Relaxed surfaces of KBa3Zn3Al2Si18 (P23)

Miller indices refer to the conventional cell with roughly a = 10.5 Å. A slab's termination, or an adsorbate's site, needn't be the most stable one. Unless it was free, the lattice is the bulk crystal's, which may come from another functional.

A (111) slab (8 Al, 12 Ba, 4 K, 72 Si and 12 Zn atoms), relaxed in r2SCAN with the first 45 atoms held:
108
Lattice="14.8323 0 0 7.4161 12.8451 0 0 0 28.4574" pbc="T T F"
Si 2.662 1.537 12.246
Si 12.171 1.537 12.246
Si 7.416 9.772 12.246
Si 13.98 3.098 12.289
Si 19.992 10.558 12.289
Si 10.525 12.034 12.289
Zn 12.996 5.342 12.688
Ba 16.7 5.36 12.662
Ba 11.124 8.547 12.662
Zn 18.54 8.584 12.688
Zn 12.96 11.764 12.688
Ba 16.672 11.783 12.662
Si 6.61 1.125 13.043
Si 10.553 5.162 13.043
Si 5.086 6.558 13.043
Al 4.681 2.702 13.071
Al 10.152 2.702 13.071
Al 7.416 7.44 13.071
Si 15.685 2.097 13.704
Si 8.806 11.058 13.704
Si 20.006 12.535 13.704
Si 14.832 8.563 13.955
K 7.416 4.282 14.187
Si 0 0 14.502
Si 13.966 6.458 14.683
Si 17.089 8.866 14.683
Si 13.442 10.366 14.683
Si 7.416 1.127 15.303
Si 4.684 5.859 15.303
Si 10.148 5.859 15.303
Si 9.665 1.958 15.398
Si 4.279 3.496 15.398
Si 8.304 7.391 15.398
Ba 3.708 0.016 15.713
Ba 12.964 3.203 15.713
Zn 16.668 3.222 15.687
Ba 5.576 9.626 15.713
Zn 9.288 9.644 15.687
Zn 18.54 12.824 15.687
Si 15.699 5.474 16.074
Si 12.103 6.988 16.101
Si 17.561 6.988 16.101
Si 11.723 9.358 16.074
Si 17.075 10.859 16.074
Si 14.832 11.715 16.101
Si 0 0 8.313
Si 2.3 0.303 8.511
Si 13.42 1.841 8.511
Si 6.528 10.702 8.511
Si 17.114 6.267 9.282
Si 11.703 7.735 9.282
Si 15.68 11.688 9.282
Si 15.039 5.426 9.562
Si 12.012 9.953 9.562
Si 17.446 10.311 9.562
Zn 9.363 0.898 9.842
Zn 3.513 4.287 9.842
Zn 9.373 7.659 9.842
Ba 5.419 0.876 9.88
Ba 11.365 4.255 9.88
Ba 5.465 7.715 9.88
Si 11.792 0.831 9.957
Si 2.24 2.217 9.957
Si 14.849 3.094 9.985
Si 8.216 9.797 9.957
Si 10.087 11.284 9.985
Si 19.561 11.312 9.985
Si 13.413 6.739 10.624
Si 17.122 8.246 10.624
Si 13.962 10.705 10.624
Si 7.416 4.282 11.029
K 0 0 11.295
Al 14.832 8.563 11.448
Si 8.205 2.16 11.594
Si 5.184 4.66 11.594
Si 8.859 6.025 11.594
Si 5.954 2.421 16.74
Si 9.759 3.946 16.74
Si 6.536 6.478 16.74
Si 0 0 16.896
K 14.832 8.563 17.093
Al 7.416 4.282 17.345
Si 12.623 0.377 17.671
Si 1.431 1.725 17.671
Si 8.195 10.743 17.671
Si 14.864 5.535 18.366
Si 12.597 6.301 18.381
Si 17.909 7.758 18.381
Si 12.194 10.05 18.366
Si 17.439 10.105 18.366
Si 13.991 11.631 18.381
Ba 9.416 0.781 18.536
Zn 5.331 0.863 18.508
Zn 11.419 4.185 18.508
Ba 3.384 4.3 18.536
Zn 5.498 7.797 18.508
Ba 9.448 7.764 18.536
Al 14.597 3.131 18.844
Al 19.655 11.076 18.844
Al 10.245 11.484 18.844
Si 3.065 0.979 19.238
Si 12.452 2.165 19.238
Si 6.731 9.701 19.238
Si 16.285 6.764 19.852
Si 12.548 8.205 19.852
Si 15.664 10.721 19.852
Si 14.832 8.563 20.079
K 0 0 20.618

A (111) slab (8 Al, 12 Ba, 4 K, 72 Si and 12 Zn atoms), relaxed in r2SCAN with the first 45 atoms held:
108
Lattice="14.8323 0 0 7.4161 12.8451 0 0 0 28.4574" pbc="T T F"
Si 2.662 1.537 12.246
Si 12.171 1.537 12.246
Si 7.416 9.772 12.246
Si 13.98 3.098 12.289
Si 19.992 10.558 12.289
Si 10.525 12.034 12.289
Zn 12.996 5.342 12.688
Ba 16.7 5.36 12.662
Ba 11.124 8.547 12.662
Zn 18.54 8.584 12.688
Zn 12.96 11.764 12.688
Ba 16.672 11.783 12.662
Si 6.61 1.125 13.043
Si 10.553 5.162 13.043
Si 5.086 6.558 13.043
Al 4.681 2.702 13.071
Al 10.152 2.702 13.071
Al 7.416 7.44 13.071
Si 15.685 2.097 13.704
Si 8.806 11.058 13.704
Si 20.006 12.535 13.704
Si 14.832 8.563 13.955
K 7.416 4.282 14.187
Si 0 0 14.502
Si 13.966 6.458 14.683
Si 17.089 8.866 14.683
Si 13.442 10.366 14.683
Si 7.416 1.127 15.303
Si 4.684 5.859 15.303
Si 10.148 5.859 15.303
Si 9.665 1.958 15.398
Si 4.279 3.496 15.398
Si 8.304 7.391 15.398
Ba 3.708 0.016 15.713
Ba 12.964 3.203 15.713
Zn 16.668 3.222 15.687
Ba 5.576 9.626 15.713
Zn 9.288 9.644 15.687
Zn 18.54 12.824 15.687
Si 15.699 5.474 16.074
Si 12.103 6.988 16.101
Si 17.561 6.988 16.101
Si 11.723 9.358 16.074
Si 17.075 10.859 16.074
Si 14.832 11.715 16.101
K 14.832 8.563 7.851
Si 0 0 8.314
Si 2.304 0.306 8.51
Si 13.416 1.842 8.51
Si 6.529 10.697 8.51
Si 17.134 6.261 9.263
Si 11.688 7.722 9.263
Si 15.676 11.708 9.263
Si 15.043 5.416 9.557
Si 12.001 9.955 9.557
Si 17.453 10.319 9.557
Ba 5.442 0.94 9.907
Zn 9.352 0.922 9.86
Ba 11.298 4.243 9.907
Zn 3.539 4.285 9.86
Zn 9.358 7.638 9.86
Ba 5.509 7.663 9.907
Si 11.787 0.832 9.958
Si 2.243 2.221 9.958
Si 14.846 3.088 9.986
Si 8.219 9.792 9.958
Si 10.083 11.289 9.986
Si 19.568 11.314 9.986
Si 13.41 6.742 10.613
Si 17.121 8.243 10.613
Si 13.966 10.706 10.613
Si 7.416 4.282 10.848
K 0 0 11.298
Al 14.832 8.563 11.473
Si 8.199 2.185 11.604
Si 5.209 4.652 11.604
Si 8.841 6.008 11.604
Si 5.959 2.434 16.733
Si 9.745 3.944 16.733
Si 6.544 6.468 16.733
Si 0 0 16.905
K 14.832 8.563 17.091
Al 7.416 4.282 17.363
Si 12.623 0.393 17.655
Si 1.445 1.716 17.655
Si 8.18 10.735 17.655
Si 14.857 5.509 18.367
Si 12.595 6.303 18.383
Si 17.909 7.756 18.383
Si 12.175 10.07 18.367
Si 17.465 10.112 18.367
Si 13.993 11.631 18.383
Zn 5.357 0.871 18.501
Zn 11.399 4.204 18.501
Zn 5.492 7.77 18.501
Ba 9.429 0.781 18.564
Ba 3.378 4.288 18.564
Ba 9.441 7.775 18.564
Al 14.612 3.086 18.871
Al 19.686 11.111 18.871
Al 10.199 11.493 18.871
Si 3.08 0.986 19.192
Si 12.439 2.174 19.192
Si 6.73 9.685 19.192
Si 16.275 6.76 19.841
Si 12.549 8.216 19.841
Si 15.673 10.714 19.841
Si 14.832 8.563 20.072

A (211) slab (12 Al, 18 Ba, 6 K, 108 Si and 18 Zn atoms), relaxed in r2SCAN with the first 54 atoms held:
162
Lattice="14.8323 0 0 0 18.1658 0 0 0 28.1796" pbc="T T F"
Si 12.502 8.583 12.182
Si 2.242 17.682 12.191
Si 0 0.315 12.502
Zn 3.708 1.499 12.481
Ba 11.124 1.525 12.518
Si 0 2.709 12.502
K 0 6.055 12.502
Al 0 9.405 12.502
Ba 3.708 10.585 12.485
Zn 11.124 10.611 12.522
Si 0 11.878 12.502
K 0 15.138 12.502
Si 12.576 12.606 12.804
Si 2.249 3.461 12.869
Si 3.109 13.997 13.296
Si 11.696 4.911 13.382
Si 7.416 1.115 13.629
Ba 5.548 4.53 13.58
Zn 9.252 4.556 13.562
Zn 5.544 13.61 13.583
Ba 9.256 13.636 13.564
Si 8.222 17.021 13.627
Si 6.55 7.942 13.694
Si 7.416 10.169 13.71
Si 2.662 16.225 14.038
Si 12.171 16.225 14.038
Si 2.732 7.171 14.079
Si 12.1 7.171 14.079
Si 13.39 3.461 14.266
Si 1.39 12.606 14.305
Si 5.167 1.211 14.46
Si 9.673 10.212 14.496
Si 13.98 17.682 14.599
Si 8.283 6.55 14.678
Si 0.888 8.583 14.68
Si 6.61 15.571 14.652
Si 2.33 4.911 14.778
Si 12.59 13.997 14.797
Si 8.858 2.528 14.925
Si 6.026 11.627 14.997
Si 4.687 7.969 15.208
Si 10.145 7.969 15.208
Al 4.681 17.049 15.204
Al 10.152 17.049 15.204
Si 13.944 7.266 15.611
Si 0.852 16.267 15.599
Ba 1.868 1.525 15.705
Zn 12.996 1.499 15.723
Al 0 4.939 15.66
Zn 1.872 10.611 15.703
Ba 12.992 10.585 15.721
Si 0 14.024 15.653
Si 10.553 1.211 15.998
Si 4.307 10.212 15.973
Si 4.76 14.446 7.606
K 7.425 3.109 7.758
K 7.329 12.099 7.753
Si 9.941 5.582 7.932
Al 6.744 15.503 8.42
Si 7.355 17.876 8.426
Zn 10.875 7.696 8.507
Si 9.772 9.821 8.478
Zn 4.023 16.529 8.515
Si 7.964 6.485 8.607
Ba 3.982 7.457 8.611
Si 7.736 8.775 8.648
Ba 10.728 16.564 8.59
Si 5.241 0.482 8.66
Si 10.506 1.773 8.99
Si 4.286 10.932 9.018
Si 0.787 4.853 9.34
Si 13.926 13.945 9.314
Zn 12.812 1.459 9.542
Ba 2.069 1.684 9.535
Zn 1.993 10.618 9.535
Si 14.818 6.978 9.597
Ba 12.906 10.689 9.586
Si 14.817 16.061 9.62
Si 10.076 3.982 9.688
Si 4.782 4.163 9.748
Si 4.658 13.233 9.666
Si 10.078 13.372 9.915
Si 6 9.601 10.013
Si 8.791 0.556 10.078
Si 12.563 7.242 10.214
Si 2.251 16.281 10.212
Si 14.019 3.381 10.318
Si 6.595 5.542 10.324
Si 0.856 12.621 10.348
Si 8.187 14.704 10.335
Si 5.232 1.977 10.529
Si 9.72 11.119 10.465
Si 1.418 8.516 10.624
Si 13.458 17.587 10.726
Al 12.09 4.862 10.871
Al 2.744 4.961 10.912
Si 2.737 14.008 10.891
Si 12.101 14.068 10.916
Si 8.314 4.156 11.291
Si 6.453 13.362 11.259
Si 7.433 1.967 11.403
Al 7.412 11.077 11.382
Zn 5.617 7.548 11.461
Zn 9.234 16.669 11.464
Ba 9.285 7.662 11.562
Si 3.162 7.268 11.74
Si 11.698 16.266 11.722
Ba 5.546 16.721 11.662
Si 5.173 2.484 16.51
Ba 10.922 4.676 16.53
Si 9.604 11.603 16.508
Ba 3.894 13.835 16.527
K 7.418 0.016 16.702
Zn 3.825 4.538 16.656
K 7.394 9.127 16.679
Zn 11.098 13.581 16.713
Al 7.505 3.312 16.833
Si 7.458 5.812 16.803
Si 7.356 12.413 16.829
Si 7.366 14.82 16.813
Si 5.19 6.549 17.035
Si 9.613 15.577 17.121
Si 10.545 7.984 17.644
Si 4.294 17.003 17.703
Si 0.638 10.909 17.839
Ba 1.71 7.476 17.899
Zn 12.964 7.536 17.922
Si 14.699 13.149 17.889
Zn 1.856 16.543 17.901
Ba 12.942 16.671 17.915
Si 14.131 1.773 18.025
Si 0.069 3.977 18.043
Si 4.662 10.105 18.349
Si 10.07 0.952 18.378
Si 4.802 1.052 18.435
Si 10.015 10.195 18.424
Si 2.322 4.054 18.545
Si 8.783 6.621 18.627
Si 5.982 15.589 18.622
Si 12.559 13.534 18.769
Si 0.964 0.368 18.887
Si 13.944 9.538 18.865
Si 6.46 11.597 18.926
Si 2.668 1.868 19.035
Si 12.042 2.075 19.001
Si 13.362 5.42 18.982
Si 1.578 14.389 18.958
Si 8.28 2.406 19.062
Si 5.029 7.843 19.076
Al 12.195 11.194 19.119
Si 9.812 16.863 19.145
Al 2.651 11.284 19.177
Si 7.288 8.174 19.539
Ba 5.603 4.395 19.572
Ba 9.371 13.531 19.631
Zn 9.353 4.488 19.676
Zn 5.303 13.584 19.742
Al 7.453 17.248 19.719
Si 11.699 4.139 19.871
Si 8.155 10.25 19.934
Si 6.485 1.265 20.154
Si 3.011 13.338 20.328

A (110) slab (8 Al, 12 Ba, 4 K, 72 Si and 12 Zn atoms), relaxed in r2SCAN with the first 44 atoms held:
108
Lattice="10.488 0 0 0 14.8323 0 0 0 30.6323" pbc="T T F"
Si 3.238 8.304 12.414
Si 7.25 8.222 12.496
Si 2.063 13.966 12.46
Si 8.425 13.98 12.475
Si 5.234 11.723 12.998
Si 0.058 10.553 13.05
Ba 5.244 5.576 13.448
Zn 0 12.996 13.444
Ba 0 1.868 13.476
Zn 5.244 9.288 13.48
Si 6.459 2.242 13.865
Si 4.029 2.256 13.85
Si 1.198 5.086 13.857
Si 9.29 5.167 13.938
Si 3.362 0 14.27
Si 7.174 0 14.337
Al 1.934 7.416 14.343
Si 8.556 7.416 14.34
Si 10.43 8.858 14.745
Si 5.254 13.442 14.717
Zn 2.647 3.708 15.316
Zn 7.841 3.708 15.316
Ba 2.602 11.124 15.316
Ba 7.886 11.124 15.316
Si 5.254 8.806 15.915
Si 10.43 13.39 15.888
Al 1.934 0 16.289
Si 8.556 0 16.292
Si 7.174 7.416 16.295
Si 3.362 7.416 16.363
Si 9.29 2.249 16.694
Si 1.198 2.33 16.776
Si 4.029 5.16 16.782
Si 6.459 5.174 16.768
Ba 5.244 1.84 17.184
Ba 0 5.548 17.156
Zn 0 9.252 17.188
Zn 5.244 12.96 17.152
Si 5.234 10.525 17.634
Si 0.058 11.696 17.582
Si 7.25 14.026 18.136
Si 2.063 8.283 18.172
Si 8.425 8.268 18.158
Si 3.238 13.944 18.218
Si 0.015 5.862 8.291
Si 5.321 1.427 8.383
Ba 7.932 3.417 8.356
Zn 7.857 11.08 8.615
Si 7.344 0.041 8.713
Al 1.665 7.503 9.037
Si 8.95 7.354 9.119
Si 3.694 0.012 9.199
Si 1.444 9.934 9.183
Si 9.568 9.591 9.255
Si 3.988 12.584 9.323
Si 6.368 12.76 9.359
Ba 0.147 12.933 9.949
Zn 5.274 5.497 10.02
Ba 5.102 9.407 10.043
Zn 0.016 1.841 10.081
Si 0.094 4.269 10.091
Si 5.198 3.065 10.169
Si 7.329 6.664 10.65
Si 2.124 0.846 10.739
Si 8.364 0.847 10.75
Si 3.217 6.548 10.761
Si 1.927 10.136 11.545
Si 3.317 2.742 11.602
Si 7.09 2.713 11.614
Si 1.915 4.683 11.588
Al 8.591 4.696 11.593
Al 8.588 10.118 11.555
Si 3.323 12.12 11.583
Si 7.134 12.169 11.564
K 5.354 0.023 11.705
K 0.034 7.411 11.798
K 0.029 0.012 18.81
K 5.148 7.391 18.939
Al 8.576 2.746 19.04
Si 3.343 4.661 19.024
Si 7.116 4.727 19.017
Al 8.568 12.13 19.044
Si 1.916 2.728 19.053
Si 3.324 10.119 19.079
Si 7.129 10.069 19.065
Si 1.931 12.109 19.096
Si 7.326 0.782 19.949
Si 3.202 0.863 19.89
Si 2.113 6.57 19.866
Si 8.356 6.569 19.894
Si 0.031 3.156 20.528
Si 5.253 4.329 20.455
Zn 10.479 5.579 20.534
Zn 5.284 1.898 20.609
Ba 10.257 9.416 20.639
Ba 5.424 12.808 20.571
Si 4.148 9.454 21.277
Si 6.517 9.666 21.359
Si 1.156 12.541 21.375
Si 9.285 12.693 21.377
Si 8.982 0.115 21.491
Si 6.807 7.394 21.454
Al 1.591 0.117 21.62
Si 3.127 7.362 21.904
Si 5.151 5.994 22.2
Zn 2.689 11.011 22.179
Ba 2.565 3.985 22.369
Si 10.41 1.702 22.451

A (201) slab (12 Al, 18 Ba, 6 K, 108 Si and 18 Zn atoms), relaxed in r2SCAN with the first 69 atoms held:
162
Lattice="10.488 0 0 0 23.4519 0 0 0 30.4478" pbc="T T F"
Si 3.314 0.244 12.304
Si 7.126 0.18 12.325
Si 9.29 15.468 12.59
Si 1.198 15.571 12.642
Al 1.934 13.206 12.917
Si 8.556 13.207 12.92
Si 10.43 11.711 12.993
Ba 5.244 3.527 13.149
Ba 2.602 9.381 13.167
Ba 7.886 9.381 13.167
Ba 5.244 15.235 13.185
K 5.244 21.107 13.167
Si 10.43 7.051 13.342
Al 1.934 5.555 13.417
Si 8.556 5.554 13.414
Si 1.198 3.191 13.692
Si 9.29 3.294 13.744
Si 3.314 18.518 14.03
Si 7.126 18.582 14.009
Si 2.063 20.554 14.25
Ba 0 0.018 14.349
Zn 5.244 11.703 14.328
Si 8.425 20.572 14.259
Si 5.254 7.371 14.469
Si 4.029 0.505 14.581
Si 6.459 0.496 14.599
Si 1.932 16.663 14.648
Al 8.554 16.666 14.647
Si 7.25 13.025 14.925
Si 3.238 12.974 15.028
Si 0.058 10.639 15.136
Si 3.362 6.194 15.332
Si 7.174 6.173 15.268
Zn 2.647 2.345 15.512
Zn 7.841 2.345 15.512
Zn 0 8.197 15.535
K 0 14.071 15.512
Si 5.234 18.597 15.469
Zn 0 19.945 15.49
Si 5.234 9.545 15.556
Si 3.362 21.948 15.692
Si 7.174 21.97 15.756
Si 0.058 17.503 15.889
Si 3.238 15.169 15.996
Si 7.25 15.117 16.1
Si 4.029 4.186 16.444
Si 6.459 4.195 16.426
Si 1.932 11.479 16.376
Al 8.554 11.476 16.377
Si 5.254 20.771 16.556
Ba 0 4.672 16.676
Zn 5.244 16.439 16.696
Si 2.063 7.588 16.775
Si 8.425 7.57 16.766
Si 3.314 9.625 16.994
Si 7.126 9.561 17.016
Si 9.29 1.396 17.281
Si 1.198 1.5 17.332
Al 1.934 22.587 17.608
Si 8.556 22.588 17.611
Si 10.43 21.092 17.683
Ba 5.244 12.907 17.84
Ba 5.244 1.164 17.875
K 5.244 7.036 17.857
Ba 2.602 18.762 17.857
Ba 7.886 18.762 17.857
Si 10.43 16.431 18.032
Al 1.934 14.936 18.107
Si 8.556 14.935 18.104
Si 1.547 6.208 7.702
Si 9.769 5.866 8.084
Si 0.03 1.962 8.171
Si 9.013 3.737 8.396
Al 1.568 3.864 8.372
Si 10.411 21.351 8.365
Ba 5.207 6.402 8.814
Ba 2.511 23.291 8.812
Ba 7.945 23.41 8.868
Al 1.501 19.611 8.978
Si 1.143 17.231 9.075
Si 9.001 19.766 9.16
Si 9.388 17.472 9.263
Si 7.206 9.202 9.525
Si 5.242 21.463 9.592
Si 3.211 9.185 9.719
Al 8.625 7.198 9.834
Zn 5.284 2.383 9.903
Si 1.943 7.19 9.88
Si 8.423 11.034 9.897
Si 2.061 11.087 9.875
Ba 0.07 13.995 9.867
Si 7.351 3.655 10.099
Si 4.178 14.561 10.068
Si 6.422 14.579 10.099
Si 3.191 3.549 10.269
Si 0.057 1.208 10.491
Si 3.372 20.261 10.563
Si 7.12 20.271 10.57
Zn 2.696 16.367 10.74
Zn 7.827 16.415 10.741
Si 5.265 9.204 10.826
Si 5.223 0.099 10.858
Zn 0.004 10.437 10.895
Zn 10.477 22.159 10.865
Si 3.466 12.55 11.019
K 0.023 4.699 11.054
Si 0.064 8.018 11.149
Si 7.13 12.566 11.101
Si 3.216 5.737 11.294
Si 7.29 5.729 11.362
Si 1.921 2.083 11.693
Al 8.548 2.11 11.689
Si 4.023 18.249 11.705
Si 6.448 18.258 11.703
Si 5.278 11.352 11.896
Zn 5.259 7.002 12.037
Si 2.088 21.625 12.062
Si 8.395 21.633 12.08
Ba 10.477 18.653 12.322
Si 1.193 12.542 18.437
Si 9.298 12.648 18.475
Si 7.111 4.47 18.747
Si 3.356 4.443 18.764
Ba 10.451 9.348 18.778
Si 2.143 6.532 18.948
Si 8.352 6.523 18.958
Zn 5.269 21.05 18.997
Si 5.251 16.781 19.152
Si 1.931 2.606 19.331
Si 4.034 9.912 19.276
Si 6.441 9.885 19.297
Al 8.568 2.541 19.385
Si 7.266 22.487 19.6
Si 3.257 22.501 19.666
Zn 0.011 5.826 19.834
Si 0.055 20.152 19.858
Si 7.136 15.597 19.959
Zn 7.658 11.82 20.07
Zn 2.855 11.851 20.089
Si 3.398 15.606 20.067
Zn 0.104 17.739 20.177
Si 5.241 4.509 20.258
Si 5.305 18.916 20.284
Si 0.077 3.571 20.402
Si 7.131 7.932 20.411
Si 3.355 7.952 20.386
K 0.054 0.115 20.735
Si 2.102 20.792 20.746
Si 7.226 1.012 20.837
Si 3.216 1.133 20.783
Al 8.399 20.689 20.845
Si 5.234 6.759 20.934
Si 4.172 13.616 21.05
Ba 10.471 14.481 21.001
Si 6.456 13.605 21.098
Si 8.43 17.19 21.147
Zn 5.232 2.293 21.171
Si 3.172 18.872 21.203
Si 2.026 16.944 21.494
Si 7.098 18.905 21.811
Ba 5.215 22.151 22.125
K 5.144 16.374 22.871
